Relaxed structures: I41md TaP(101) on F-43m BeTe(100)

7 cells of TaP(101) on 8 of BeTe(100), with [10-1] along [001]; the film is strained by −2.8% and −4.5% in the plane and +2.8% along its normal. The learned potential PET-MAD placed the film on the substrate, for up to three pairs of terminations. DFT then relaxed up to 6 Å on each side of the interface, with the rest of the substrate held and the rest of the film rigid, and the same atoms of each slab alone.

The interface (56 Be, 56 P, 56 Ta and 56 Te atoms), relaxed in r2SCAN+rVV10:
224
Lattice="-7.983 -7.983 0 3.9915 -11.9745 0 0 0 46.08" pbc="T T F"
Te -1.99 -11.982 6.584
Te -5.982 -7.99 6.584
Te 2.001 -7.99 6.584
Te -1.99 -3.999 6.584
Be -4.538 -15.964 8.348
Be -3.439 -11.974 8.342
Be -0.546 -11.972 8.348
Be -7.43 -7.983 8.342
Be -4.538 -7.981 8.348
Be 0.553 -7.983 8.342
Be -3.439 -3.991 8.342
Be -0.546 -3.989 8.348
Te -3.992 -17.961 9.594
Te -3.99 -13.966 9.596
Te 0 -13.97 9.594
Te -3.992 -9.978 9.594
Te 0.002 -9.975 9.596
Te -3.99 -5.984 9.596
Te 0 -5.987 9.594
Te 0.002 -1.992 9.596
Be -1.996 -17.935 11.019
Be -1.995 -13.994 11.019
Be -5.987 -13.944 11.019
Be 1.996 -13.944 11.019
Be -5.987 -10.003 11.019
Be -1.996 -9.952 11.019
Be 1.996 -10.003 11.019
Be -1.995 -6.011 11.019
Te -1.996 -15.966 12.422
Te -5.987 -11.975 12.422
Te -1.996 -11.975 12.422
Te 1.996 -11.975 12.422
Te -5.987 -7.983 12.422
Te -1.996 -7.983 12.422
Te 1.996 -7.983 12.422
Te -1.996 -3.991 12.422
Be -3.991 -15.966 13.833
Be -3.991 -11.975 13.833
Be 0 -11.975 13.833
Be -3.991 -7.983 13.833
Be 0 -7.983 13.833
Be -3.991 -3.991 13.833
Be 0 -3.991 13.833
Be 0 0 13.833
Te -3.991 -17.962 15.244
Te -3.991 -13.97 15.244
Te 0 -13.97 15.244
Te -3.991 -9.979 15.244
Te 0 -9.979 15.244
Te -3.991 -5.987 15.244
Te 0 -5.987 15.244
Te 0 -1.996 15.244
Be -1.996 -13.97 16.655
Be -5.987 -9.979 16.655
Be -1.996 -9.979 16.655
Be 1.996 -9.979 16.655
Be -5.987 -5.987 16.655
Be -1.996 -5.987 16.655
Be 1.996 -5.987 16.655
Be -1.996 -1.996 16.655
Te -1.996 -15.966 18.067
Te -5.987 -11.975 18.067
Te -1.996 -11.975 18.067
Te 1.996 -11.975 18.067
Te -5.987 -7.983 18.067
Te -1.996 -7.983 18.067
Te 1.996 -7.983 18.067
Te -1.996 -3.991 18.067
Be -3.991 -15.966 19.478
Be -3.991 -11.975 19.478
Be 0 -11.975 19.478
Be -3.991 -7.983 19.478
Be 0 -7.983 19.478
Be -3.991 -3.991 19.478
Be 0 -3.991 19.478
Be 0 0 19.478
Te 0 -13.989 20.816
Te -4.009 -9.962 20.818
Te -3.969 -17.975 20.907
Te -4.023 -13.993 20.902
Te 0.058 -9.932 20.861
Te -3.988 -6.005 20.923
Te -0.046 -5.995 20.893
Te -0.006 -1.994 20.928
Be -2.006 -9.861 22.139
Be -1.957 -13.971 22.216
Be 1.909 -13.971 22.272
Be -5.919 -9.976 22.289
Be 2.043 -9.957 22.322
Be -5.984 -6.089 22.34
Be 1.924 -6.085 22.289
Be -2.003 -5.963 22.376
Te -1.942 -11.865 23.337
Te -6.122 -12.031 23.606
Te -1.968 -16.008 23.67
Te 1.964 -12 23.698
Te -5.892 -8.111 23.844
Te -2.063 -7.989 23.758
Te 1.976 -8.006 23.849
Te -2.169 -3.9 23.8
Be -0.12 -11.518 24.9
Be -0.088 -3.747 25.017
Be -0.015 -0.373 25.036
Be -3.869 -15.957 25.108
Be -0.1 -8.333 25.235
Be -0.146 -16.06 25.392
Be -4.891 -12.445 25.544
Be -4.045 -7.522 25.621
Te -4.047 -18.226 26.099
Te -0.88 -13.546 26.059
Te -3.458 -10.755 26.059
Te -0.419 -5.935 26.113
P -0.216 -10.247 26.73
P -4.823 -5.86 26.905
P 0.197 -2.902 26.976
P -3.272 -15.47 27.124
P -2.688 -8.037 27.241
P -5.464 -13.282 27.273
P 2.024 -12.656 27.273
Ta -3.072 -13.079 27.795
Ta -7.62 -8.525 27.872
Ta -0.242 -8.055 27.938
Ta -2.536 -5.659 27.895
Ta -0.803 -15.54 27.955
Ta -5.484 -10.844 27.957
Ta 1.953 -10.27 27.975
Ta -2.329 -10.134 28.55
Ta -2.906 -17.528 28.568
Ta -0.079 -12.431 28.551
Ta -4.712 -7.869 28.589
Ta 0.457 -4.984 28.623
Ta -1.784 -2.739 28.604
Ta -5.239 -15.309 28.653
P -1.648 -13.965 29.68
P -3.917 -11.667 29.687
P 3.498 -11.1 29.722
P -6.231 -9.399 29.731
P -1.09 -6.558 29.722
P -3.337 -4.264 29.739
P 1.179 -8.828 29.752
P -0.939 -10.996 30.438
P -3.254 -8.723 30.446
P -3.796 -16.129 30.489
P 1.317 -13.278 30.461
P -5.509 -6.424 30.464
P 1.894 -5.857 30.482
P -0.378 -3.57 30.494
Ta -1.418 -16.023 31.109
Ta -3.703 -13.74 31.099
Ta -5.975 -11.461 31.109
Ta 1.431 -10.899 31.11
Ta -0.877 -8.621 31.114
Ta -3.135 -6.339 31.114
Ta -0.295 -1.197 31.115
Ta -3.573 -18.186 31.874
Ta -0.735 -13.046 31.86
Ta -3.002 -10.773 31.857
Ta -5.291 -8.483 31.873
Ta 2.124 -7.914 31.882
Ta -0.162 -5.637 31.872
Ta -2.438 -3.351 31.883
P -2.291 -14.613 33.002
P -4.572 -12.333 33.002
P 2.841 -11.762 33.002
P -6.852 -10.052 33.002
P 0.56 -9.482 33.002
P -1.72 -7.201 33.002
P -4.001 -4.92 33.002
P -4.442 -16.763 33.768
P 0.69 -13.912 33.768
P -1.591 -11.631 33.768
P -3.872 -9.351 33.768
P -6.153 -7.07 33.768
P 1.26 -6.499 33.768
P -1.021 -4.219 33.768
Ta -2.063 -16.666 34.38
Ta -4.344 -14.385 34.38
Ta 0.788 -11.534 34.38
Ta -1.493 -9.253 34.38
Ta -3.774 -6.972 34.38
Ta 1.358 -4.121 34.38
Ta -0.923 -1.84 34.38
Ta -4.218 -18.823 35.145
Ta -1.367 -13.691 35.145
Ta -3.648 -11.41 35.145
Ta -5.929 -9.129 35.145
Ta 1.484 -8.559 35.145
Ta -0.797 -6.278 35.145
Ta -3.078 -3.997 35.145
P -2.935 -15.257 36.242
P -5.216 -12.976 36.242
P 2.197 -12.405 36.242
P -0.084 -10.125 36.242
P -2.365 -7.844 36.242
P -4.646 -5.563 36.242
P 0.486 -2.712 36.242
P 0.043 -14.563 37.07
P -2.238 -12.282 37.07
P -4.519 -10.001 37.07
P 2.894 -9.431 37.07
P -6.799 -7.72 37.07
P 0.613 -7.15 37.07
P -1.667 -4.869 37.07
Ta -2.688 -17.291 37.652
Ta -4.968 -15.01 37.652
Ta 0.163 -12.159 37.652
Ta -2.117 -9.878 37.652
Ta -4.398 -7.597 37.652
Ta 0.734 -4.746 37.652
Ta -1.547 -2.466 37.652
Ta -2.072 -14.398 38.312
Ta -4.353 -12.117 38.312
Ta 3.06 -11.547 38.312
Ta -6.634 -9.837 38.312
Ta 0.779 -9.266 38.312
Ta -1.502 -6.986 38.312
Ta -3.783 -4.705 38.312
P -3.525 -15.84 39.57
P -5.806 -13.559 39.57
P 1.607 -12.989 39.57
P -0.674 -10.708 39.57
P -2.955 -8.427 39.57
P -5.235 -6.146 39.57
P -0.104 -3.295 39.57

The strained slab of I41md TaP(101) alone (56 P and 56 Ta atoms), relaxed in r2SCAN+rVV10:
112
Lattice="-7.983 -7.983 0 3.9915 -11.9745 0 0 0 25.6" pbc="T T F"
P -3.16 -15.473 6.65
P -5.441 -13.192 6.65
P 1.972 -12.622 6.65
P -0.309 -10.341 6.65
P -2.589 -8.06 6.65
P -4.87 -5.779 6.65
P 0.262 -2.928 6.65
Ta -0.79 -15.386 7.32
Ta -3.071 -13.105 7.32
Ta -5.352 -10.824 7.32
Ta 2.061 -10.254 7.32
Ta -7.632 -8.543 7.32
Ta -0.22 -7.973 7.32
Ta -2.5 -5.692 7.32
Ta -2.947 -17.539 8.007
Ta -5.228 -15.258 8.007
Ta -0.096 -12.407 8.007
Ta -2.377 -10.126 8.007
Ta -4.657 -7.845 8.007
Ta 0.475 -4.994 8.007
Ta -1.806 -2.713 8.007
P -1.65 -13.964 9.127
P -3.931 -11.684 9.127
P 3.482 -11.113 9.127
P -6.212 -9.403 9.127
P 1.201 -8.832 9.127
P -1.08 -6.552 9.127
P -3.361 -4.271 9.127
P -3.82 -16.133 9.896
P 1.312 -13.282 9.896
P -0.969 -11.001 9.896
P -3.25 -8.72 9.896
P -5.531 -6.439 9.896
P 1.882 -5.869 9.896
P -0.399 -3.588 9.896
Ta -1.434 -16.029 10.509
Ta -3.715 -13.748 10.509
Ta -5.996 -11.467 10.508
Ta 1.417 -10.897 10.509
Ta -0.864 -8.616 10.509
Ta -3.145 -6.335 10.509
Ta -0.294 -1.204 10.508
Ta -3.596 -18.19 11.286
Ta -0.745 -13.058 11.286
Ta -3.026 -10.777 11.286
Ta -5.306 -8.496 11.286
Ta 2.107 -7.926 11.286
Ta -0.174 -5.645 11.286
Ta -2.455 -3.365 11.286
P -2.306 -14.622 12.414
P -4.587 -12.341 12.414
P 2.826 -11.771 12.414
P -6.868 -10.06 12.414
P 0.545 -9.49 12.414
P -1.736 -7.209 12.414
P -4.017 -4.928 12.414
P -4.458 -16.771 13.18
P 0.674 -13.92 13.18
P -1.607 -11.64 13.18
P -3.888 -9.359 13.18
P -6.169 -7.078 13.18
P 1.244 -6.508 13.18
P -1.037 -4.227 13.18
Ta -2.079 -16.674 13.792
Ta -4.36 -14.393 13.792
Ta 0.772 -11.542 13.792
Ta -1.509 -9.261 13.792
Ta -3.79 -6.98 13.792
Ta 1.342 -4.129 13.792
Ta -0.939 -1.848 13.792
Ta -4.234 -18.831 14.557
Ta -1.383 -13.699 14.557
Ta -3.664 -11.418 14.557
Ta -5.944 -9.137 14.557
Ta 1.468 -8.567 14.557
Ta -0.812 -6.286 14.557
Ta -3.093 -4.005 14.557
P -2.95 -15.265 15.654
P -5.231 -12.984 15.654
P 2.182 -12.414 15.654
P -0.099 -10.133 15.654
P -2.38 -7.852 15.654
P -4.661 -5.571 15.654
P 0.471 -2.72 15.654
P 0.028 -14.571 16.482
P -2.253 -12.29 16.482
P -4.534 -10.009 16.482
P 2.879 -9.439 16.482
P -6.815 -7.728 16.482
P 0.598 -7.158 16.482
P -1.683 -4.877 16.482
Ta -2.703 -17.299 17.064
Ta -4.984 -15.018 17.064
Ta 0.148 -12.167 17.064
Ta -2.133 -9.886 17.064
Ta -4.414 -7.606 17.064
Ta 0.718 -4.755 17.064
Ta -1.563 -2.474 17.064
Ta -2.088 -14.406 17.724
Ta -4.368 -12.126 17.724
Ta 3.044 -11.555 17.724
Ta -6.649 -9.845 17.724
Ta 0.763 -9.275 17.724
Ta -1.517 -6.994 17.724
Ta -3.798 -4.713 17.724
P -3.54 -15.848 18.981
P -5.821 -13.567 18.981
P 1.592 -12.997 18.981
P -0.689 -10.716 18.981
P -2.97 -8.435 18.981
P -5.251 -6.154 18.981
P -0.119 -3.303 18.981

The interface (56 Be, 56 P, 56 Ta and 56 Te atoms), relaxed in r2SCAN+rVV10:
224
Lattice="-7.983 -7.983 0 3.9915 -11.9745 0 0 0 44.8" pbc="T T F"
Te -1.994 -15.766 6.574
Te -1.991 -12.177 6.572
Te -5.985 -11.774 6.574
Te 1.998 -11.774 6.574
Te -5.982 -8.185 6.572
Te 2.001 -8.185 6.572
Te -1.994 -7.783 6.574
Te -1.991 -4.194 6.572
Be -5.907 -13.971 6.817
Be -1.915 -9.979 6.817
Be -5.907 -5.988 6.817
Be -1.915 -1.996 6.817
Be -3.988 -19.947 8.037
Be -3.988 -15.974 8.039
Be 0.003 -15.956 8.037
Be -3.988 -11.964 8.037
Be 0.004 -11.982 8.039
Be -3.988 -7.991 8.039
Be 0.003 -7.973 8.037
Be 0.004 -3.999 8.039
Te -3.977 -17.962 9.495
Te -4.006 -13.968 9.486
Te 0.015 -13.971 9.495
Te -3.977 -9.979 9.495
Te -0.015 -9.976 9.486
Te -4.006 -5.985 9.486
Te 0.015 -5.988 9.495
Te -0.015 -1.993 9.486
Be -1.996 -13.97 10.892
Be -5.987 -9.979 10.892
Be -1.996 -9.979 10.892
Be 1.996 -9.979 10.892
Be -5.987 -5.987 10.892
Be -1.996 -5.987 10.892
Be 1.996 -5.987 10.892
Be -1.996 -1.996 10.892
Te -1.996 -15.966 12.304
Te -5.987 -11.975 12.304
Te -1.996 -11.975 12.304
Te 1.996 -11.975 12.304
Te -5.987 -7.983 12.304
Te -1.996 -7.983 12.304
Te 1.996 -7.983 12.304
Te -1.996 -3.991 12.304
Be -3.991 -15.966 13.715
Be -3.991 -11.975 13.715
Be 0 -11.975 13.715
Be -3.991 -7.983 13.715
Be 0 -7.983 13.715
Be -3.991 -3.991 13.715
Be 0 -3.991 13.715
Be 0 0 13.715
Te -3.991 -17.962 15.126
Te -3.991 -13.97 15.126
Te 0 -13.97 15.126
Te -3.991 -9.979 15.126
Te 0 -9.979 15.126
Te -3.991 -5.987 15.126
Te 0 -5.987 15.126
Te 0 -1.996 15.126
Be -1.996 -13.97 16.537
Be -5.987 -9.979 16.537
Be -1.996 -9.979 16.537
Be 1.996 -9.979 16.537
Be -5.987 -5.987 16.537
Be -1.996 -5.987 16.537
Be 1.996 -5.987 16.537
Be -1.996 -1.996 16.537
Te -1.996 -15.966 17.948
Te -5.987 -11.975 17.948
Te -1.996 -11.975 17.948
Te 1.996 -11.975 17.948
Te -5.987 -7.983 17.948
Te -1.996 -7.983 17.948
Te 1.996 -7.983 17.948
Te -1.996 -3.991 17.948
Be -3.991 -15.963 19.313
Be -0.001 -15.952 19.34
Be -4.002 -11.954 19.337
Be -3.982 -7.962 19.343
Be 0.015 -11.951 19.382
Be 3.977 -11.979 19.36
Be -0.005 -7.991 19.37
Be 0.012 -4.032 19.37
Te -4.059 -17.929 20.727
Te -3.957 -13.97 20.68
Te -3.987 -5.964 20.741
Te 0.045 -13.967 20.759
Te -0.012 -9.951 20.846
Te -3.999 -9.947 20.757
Te 0.022 -6.036 20.816
Te 0.024 -2.032 20.761
Be -2.057 -17.928 22.063
Be -5.868 -14.04 22.12
Be -1.998 -13.939 22.1
Be -2.045 -9.975 22.22
Be -5.968 -9.949 22.196
Be -2.004 -5.931 22.203
Be -1.936 -2.079 22.186
Be 2.002 -9.885 22.267
Te -1.833 -15.925 23.355
Te -5.859 -12.076 23.434
Te 1.895 -12.035 23.468
Te -6.351 -7.884 23.534
Te -2.404 -7.924 23.513
Te -2.104 -11.968 23.6
Te -1.864 -4.002 23.742
Te 2.153 -7.944 23.843
Be -0.058 -11.751 24.835
Be -4.426 -7.404 24.872
Be -3.597 -16.232 25.042
Be 0.238 -4.053 24.967
P 2.832 -11.993 25.91
P 0.41 -9.897 25.89
P -1.7 -7.424 25.944
P -4.183 -5.394 25.855
P -2.303 -14.763 26.033
P -4.645 -12.547 25.974
P -6.882 -10.312 25.991
Ta -2.202 -12.37 26.457
Ta -6.715 -7.894 26.462
Ta 0.684 -7.439 26.533
Ta 0.091 -14.88 26.569
Ta -4.493 -10.173 26.636
Ta 2.84 -9.616 26.599
Ta -1.724 -5.021 26.55
Ta -2.131 -16.927 27.34
Ta -4.385 -14.615 27.287
Ta -0.955 -2.085 27.315
Ta 0.753 -11.829 27.36
Ta -1.533 -9.501 27.369
Ta -3.788 -7.259 27.387
Ta 1.301 -4.378 27.373
P -0.84 -13.38 28.348
P -3.674 -18.524 28.366
P -3.084 -11.088 28.408
P -5.409 -8.78 28.405
P 2.038 -8.21 28.407
P -0.269 -5.979 28.351
P -2.522 -3.66 28.407
P -2.996 -15.516 29.191
P -5.253 -13.242 29.208
P 2.164 -12.681 29.209
P -0.114 -10.394 29.207
P -2.397 -8.108 29.239
P -4.685 -5.819 29.202
P 0.433 -2.97 29.208
Ta -0.604 -15.416 29.796
Ta -2.873 -13.144 29.813
Ta -5.158 -10.853 29.803
Ta 2.268 -10.286 29.804
Ta -7.44 -8.583 29.82
Ta -0.018 -8.007 29.808
Ta -2.3 -5.719 29.814
Ta -2.763 -17.585 30.567
Ta -5.044 -15.301 30.581
Ta 0.091 -12.46 30.564
Ta -2.179 -10.179 30.585
Ta -4.474 -7.883 30.578
Ta 0.659 -5.045 30.566
Ta -1.62 -2.761 30.585
P -1.471 -14.018 31.705
P -3.752 -11.737 31.705
P 3.661 -11.167 31.705
P -6.033 -9.457 31.705
P 1.38 -8.886 31.705
P -0.901 -6.606 31.705
P -3.182 -4.325 31.705
P -3.623 -16.168 32.471
P -5.904 -13.887 32.471
P 1.509 -13.317 32.471
P -0.772 -11.036 32.471
P -3.053 -8.755 32.471
P -5.333 -6.475 32.471
P -0.201 -3.623 32.471
Ta -1.244 -16.07 33.083
Ta -3.525 -13.79 33.083
Ta -5.805 -11.509 33.083
Ta 1.607 -10.938 33.083
Ta -0.674 -8.658 33.083
Ta -2.954 -6.377 33.083
Ta -0.103 -1.245 33.083
Ta -3.398 -18.228 33.848
Ta -0.547 -13.096 33.848
Ta -2.828 -10.815 33.848
Ta -5.109 -8.534 33.848
Ta 2.304 -7.964 33.848
Ta 0.023 -5.683 33.848
Ta -2.258 -3.402 33.848
P -2.115 -14.661 34.945
P -4.396 -12.381 34.945
P 3.017 -11.81 34.945
P -6.677 -10.1 34.945
P 0.736 -9.53 34.945
P -1.545 -7.249 34.945
P -3.826 -4.968 34.945
P -4.269 -16.819 35.773
P 0.863 -13.968 35.773
P -1.418 -11.687 35.773
P -3.699 -9.406 35.773
P -5.98 -7.125 35.773
P 1.433 -6.555 35.773
P -0.848 -4.274 35.773
Ta -1.868 -16.696 36.355
Ta -4.149 -14.415 36.355
Ta -6.43 -12.134 36.355
Ta 0.983 -11.564 36.355
Ta -1.298 -9.283 36.355
Ta -3.579 -7.002 36.355
Ta -0.728 -1.87 36.355
Ta -4.103 -18.935 37.015
Ta -1.252 -13.803 37.015
Ta -3.533 -11.522 37.015
Ta -5.814 -9.242 37.015
Ta 1.599 -8.671 37.015
Ta -0.682 -6.39 37.015
Ta -2.963 -4.11 37.015
P -2.705 -15.245 38.273
P -4.986 -12.964 38.273
P 2.427 -12.394 38.273
P 0.146 -10.113 38.273
P -2.135 -7.832 38.273
P -4.416 -5.551 38.273
P 0.716 -2.7 38.273

The interface (56 Be, 56 P, 56 Ta and 56 Te atoms), relaxed in r2SCAN+rVV10:
224
Lattice="-7.983 -7.983 0 3.9915 -11.9745 0 0 0 44.8" pbc="T T F"
Te -1.994 -15.766 6.801
Te -1.991 -12.177 6.799
Te -5.985 -11.774 6.801
Te 1.998 -11.774 6.801
Te -5.982 -8.185 6.799
Te 2.001 -8.185 6.799
Te -1.994 -7.783 6.801
Te -1.991 -4.194 6.799
Be -5.907 -13.971 7.044
Be -1.915 -9.979 7.044
Be -5.907 -5.988 7.044
Be -1.915 -1.996 7.044
Be -3.988 -19.947 8.264
Be -3.988 -15.974 8.266
Be 0.003 -15.956 8.264
Be -3.988 -11.964 8.264
Be 0.004 -11.982 8.266
Be -3.988 -7.991 8.266
Be 0.003 -7.973 8.264
Be 0.004 -3.999 8.266
Te -3.977 -17.962 9.722
Te -4.006 -13.968 9.713
Te 0.015 -13.971 9.722
Te -3.977 -9.979 9.722
Te -0.015 -9.976 9.713
Te -4.006 -5.985 9.713
Te 0.015 -5.988 9.722
Te -0.015 -1.993 9.713
Be -1.996 -13.97 11.12
Be -5.987 -9.979 11.12
Be -1.996 -9.979 11.12
Be 1.996 -9.979 11.12
Be -5.987 -5.987 11.12
Be -1.996 -5.987 11.12
Be 1.996 -5.987 11.12
Be -1.996 -1.996 11.12
Te -1.996 -15.966 12.531
Te -5.987 -11.975 12.531
Te -1.996 -11.975 12.531
Te 1.996 -11.975 12.531
Te -5.987 -7.983 12.531
Te -1.996 -7.983 12.531
Te 1.996 -7.983 12.531
Te -1.996 -3.991 12.531
Be -3.991 -15.966 13.942
Be -3.991 -11.975 13.942
Be 0 -11.975 13.942
Be -3.991 -7.983 13.942
Be 0 -7.983 13.942
Be -3.991 -3.991 13.942
Be 0 -3.991 13.942
Be 0 0 13.942
Te -3.991 -17.962 15.353
Te -3.991 -13.97 15.353
Te 0 -13.97 15.353
Te -3.991 -9.979 15.353
Te 0 -9.979 15.353
Te -3.991 -5.987 15.353
Te 0 -5.987 15.353
Te 0 -1.996 15.353
Be -1.996 -13.97 16.764
Be -5.987 -9.979 16.764
Be -1.996 -9.979 16.764
Be 1.996 -9.979 16.764
Be -5.987 -5.987 16.764
Be -1.996 -5.987 16.764
Be 1.996 -5.987 16.764
Be -1.996 -1.996 16.764
Te -1.996 -15.966 18.175
Te -5.987 -11.975 18.175
Te -1.996 -11.975 18.175
Te 1.996 -11.975 18.175
Te -5.987 -7.983 18.175
Te -1.996 -7.983 18.175
Te 1.996 -7.983 18.175
Te -1.996 -3.991 18.175
Be -3.981 -15.959 19.542
Be -0.006 -15.954 19.607
Be -0.002 -11.992 19.605
Be -3.989 -11.925 19.567
Be -7.979 -7.981 19.578
Be -0.009 -7.987 19.573
Be -3.994 -7.932 19.615
Be -0.005 -3.988 19.552
Te -4.025 -17.942 20.93
Te -3.918 -13.944 20.883
Te -0.038 -5.965 20.934
Te -0.03 -9.986 20.987
Te -4.005 -9.926 21.021
Te 0.036 -2.022 20.992
Te 0.022 -13.983 21.074
Te -4.027 -5.929 21.07
Be -5.933 -13.874 22.183
Be -2.13 -17.772 22.411
Be -2.041 -13.983 22.444
Be 2.073 -13.869 22.417
Be 1.98 -9.978 22.372
Be -2.015 -9.867 22.426
Be -6.003 -10.034 22.475
Be -1.99 -6.031 22.451
Te 1.925 -7.846 23.531
Te -5.5 -12.054 23.683
Te -1.7 -11.897 23.84
Te 2.274 -11.947 23.765
Te -1.965 -7.967 23.843
Te -6.018 -7.787 23.815
Te -2.128 -15.875 23.887
Te -1.429 -4.056 23.876
Be 0.699 -4.746 25.044
Be 0.366 -12.345 25.074
Be -3.988 -7.982 25.109
Be -4.249 -15.638 25.169
P -0.12 -14.17 26.229
P -4.692 -9.707 26.249
P 2.704 -9.213 26.246
P 0.449 -6.696 26.193
P -2.46 -11.964 26.275
P -6.956 -7.437 26.265
P -1.956 -4.529 26.279
P -4.625 -14.19 26.889
P -4.059 -6.756 26.927
P 0.473 -11.315 26.982
P 1.006 -3.91 26.993
P -1.214 -1.651 27.043
P -2.341 -16.433 27.102
P -1.758 -9.035 27.086
Ta -2.204 -14.026 27.624
Ta -4.524 -11.762 27.587
Ta 2.924 -11.234 27.616
Ta -6.79 -9.486 27.622
Ta 0.642 -8.857 27.557
Ta -1.63 -6.628 27.599
Ta -3.967 -4.3 27.608
Ta -4.409 -16.22 28.379
Ta 0.745 -13.354 28.438
Ta -1.552 -11.081 28.403
Ta -3.82 -8.8 28.415
Ta -6.093 -6.526 28.362
Ta 1.329 -5.958 28.396
Ta -1.004 -3.673 28.413
P -0.819 -14.905 29.53
P -3.113 -12.635 29.511
P -5.377 -10.357 29.517
P 2.022 -9.784 29.503
P -7.653 -8.072 29.519
P -0.243 -7.495 29.503
P -2.551 -5.231 29.509
P -2.993 -17.084 30.292
P -5.263 -14.802 30.298
P -0.135 -11.944 30.313
P -2.414 -9.664 30.307
P -4.694 -7.39 30.3
P 0.437 -4.54 30.296
P -1.84 -2.249 30.314
Ta -2.882 -14.701 30.905
Ta -5.164 -12.419 30.897
Ta 2.255 -11.839 30.898
Ta -0.032 -9.56 30.897
Ta -2.307 -7.283 30.898
Ta -4.601 -5.005 30.901
Ta 0.543 -2.157 30.902
Ta 0.083 -14.01 31.681
Ta -2.197 -11.729 31.681
Ta -4.478 -9.448 31.681
Ta 2.935 -8.878 31.681
Ta -6.759 -7.167 31.681
Ta 0.654 -6.597 31.681
Ta -1.627 -4.316 31.681
P -1.474 -15.577 32.802
P -3.755 -13.297 32.802
P -6.036 -11.016 32.802
P 1.377 -10.445 32.802
P -0.904 -8.165 32.802
P -3.185 -5.884 32.802
P -0.334 -0.752 32.802
P -3.674 -17.773 33.578
P -0.823 -12.641 33.578
P -3.103 -10.36 33.578
P -5.384 -8.079 33.578
P 2.028 -7.509 33.578
P -0.252 -5.228 33.578
P -2.533 -2.947 33.578
Ta -3.556 -15.376 34.132
Ta -5.837 -13.095 34.132
Ta 1.576 -12.525 34.132
Ta -0.705 -10.244 34.132
Ta -2.986 -7.963 34.132
Ta -5.267 -5.682 34.132
Ta -0.135 -2.831 34.132
Ta -0.577 -14.678 35.002
Ta -2.858 -12.398 35.002
Ta -5.139 -10.117 35.002
Ta 2.274 -9.547 35.002
Ta -7.419 -7.836 35.002
Ta -0.007 -7.266 35.002
Ta -2.287 -4.985 35.002
P -2.178 -16.278 35.964
P -4.459 -13.997 35.964
P 0.673 -11.146 35.964
P -1.608 -8.865 35.964
P -3.889 -6.584 35.964
P 1.243 -3.733 35.964
P -1.038 -1.452 35.964
P -4.298 -18.399 36.981
P -1.447 -13.267 36.981
P -3.728 -10.986 36.981
P -6.009 -8.705 36.981
P 1.404 -8.135 36.981
P -0.877 -5.854 36.981
P -3.158 -3.573 36.981
Ta -4.136 -15.954 37.401
Ta 0.996 -13.103 37.401
Ta -1.285 -10.822 37.401
Ta -3.566 -8.541 37.401
Ta -5.847 -6.261 37.401
Ta 1.566 -5.691 37.401
Ta -0.715 -3.41 37.401
Ta -1.393 -15.487 38.044
Ta -3.674 -13.207 38.044
Ta -5.954 -10.926 38.044
Ta 1.458 -10.355 38.044
Ta -0.822 -8.075 38.044
Ta -3.103 -5.794 38.044
Ta -0.252 -0.662 38.044

The strained slab of I41md TaP(101) alone (56 P and 56 Ta atoms), relaxed in r2SCAN+rVV10:
112
Lattice="-7.983 -7.983 0 3.9915 -11.9745 0 0 0 25.6" pbc="T T F"
P -0.051 -14.072 6.902
P -2.332 -11.792 6.903
P -4.613 -9.511 6.903
P 2.8 -8.941 6.903
P -6.894 -7.23 6.903
P 0.519 -6.66 6.903
P -1.762 -4.378 6.902
P -2.339 -16.383 7.601
P -4.619 -14.103 7.601
P 0.512 -11.252 7.601
P -1.768 -8.971 7.602
P -4.049 -6.69 7.602
P 1.083 -3.839 7.601
P -1.198 -1.558 7.601
Ta -2.193 -13.961 8.226
Ta -4.474 -11.68 8.226
Ta 2.939 -11.11 8.226
Ta -6.755 -9.399 8.226
Ta 0.658 -8.829 8.226
Ta -1.623 -6.548 8.226
Ta -3.904 -4.267 8.226
Ta -4.368 -16.132 9.044
Ta 0.764 -13.281 9.045
Ta -1.517 -11 9.045
Ta -3.798 -8.719 9.045
Ta -6.079 -6.438 9.044
Ta 1.334 -5.868 9.044
Ta -0.947 -3.587 9.045
P -0.802 -14.848 10.141
P -3.083 -12.567 10.141
P -5.364 -10.286 10.141
P 2.049 -9.716 10.141
P -7.645 -8.005 10.141
P -0.232 -7.435 10.141
P -2.513 -5.154 10.141
P -2.959 -17.003 10.952
P -5.24 -14.723 10.952
P -0.108 -11.871 10.952
P -2.389 -9.59 10.952
P -4.67 -7.31 10.952
P 0.462 -4.459 10.952
P -1.819 -2.178 10.952
Ta -2.858 -14.624 11.553
Ta -5.139 -12.343 11.553
Ta 2.274 -11.773 11.553
Ta -0.007 -9.492 11.553
Ta -2.288 -7.211 11.553
Ta -4.569 -4.93 11.553
Ta 0.563 -2.079 11.553
Ta -5.023 -16.784 12.329
Ta 0.109 -13.933 12.329
Ta -2.172 -11.652 12.329
Ta -4.453 -9.372 12.329
Ta -6.734 -7.091 12.329
Ta 0.679 -6.521 12.329
Ta -1.602 -4.24 12.329
P -1.449 -15.501 13.449
P -3.73 -13.22 13.449
P -6.011 -10.939 13.449
P 1.402 -10.369 13.449
P -0.879 -8.088 13.449
P -3.159 -5.807 13.449
P -0.308 -0.675 13.449
P -3.648 -17.696 14.226
P -0.797 -12.564 14.226
P -3.078 -10.283 14.226
P -5.359 -8.002 14.226
P 2.054 -7.432 14.226
P -0.227 -5.151 14.226
P -2.508 -2.87 14.226
Ta -3.531 -15.299 14.779
Ta -5.812 -13.019 14.779
Ta 1.601 -12.448 14.779
Ta -0.68 -10.168 14.779
Ta -2.96 -7.887 14.779
Ta -5.241 -5.606 14.779
Ta -0.109 -2.755 14.779
Ta -0.552 -14.602 15.649
Ta -2.832 -12.321 15.649
Ta -5.113 -10.04 15.649
Ta 2.3 -9.47 15.649
Ta -7.394 -7.759 15.649
Ta 0.019 -7.189 15.649
Ta -2.262 -4.908 15.649
P -2.153 -16.201 16.611
P -4.433 -13.92 16.611
P -6.714 -11.639 16.611
P 0.698 -11.069 16.611
P -1.582 -8.788 16.611
P -3.863 -6.507 16.611
P -1.012 -1.375 16.611
P -4.273 -18.322 17.629
P -1.422 -13.19 17.629
P -3.702 -10.909 17.629
P -5.983 -8.629 17.629
P 1.429 -8.058 17.629
P -0.851 -5.777 17.629
P -3.132 -3.496 17.629
Ta -4.111 -15.878 18.049
Ta 1.021 -13.027 18.049
Ta -1.26 -10.746 18.049
Ta -3.541 -8.465 18.049
Ta -5.822 -6.184 18.049
Ta 1.591 -5.614 18.049
Ta -0.69 -3.333 18.049
Ta -1.367 -15.411 18.692
Ta -3.648 -13.13 18.692
Ta -5.929 -10.849 18.692
Ta 1.484 -10.279 18.692
Ta -0.797 -7.998 18.692
Ta -3.078 -5.717 18.692
Ta -0.227 -0.585 18.692
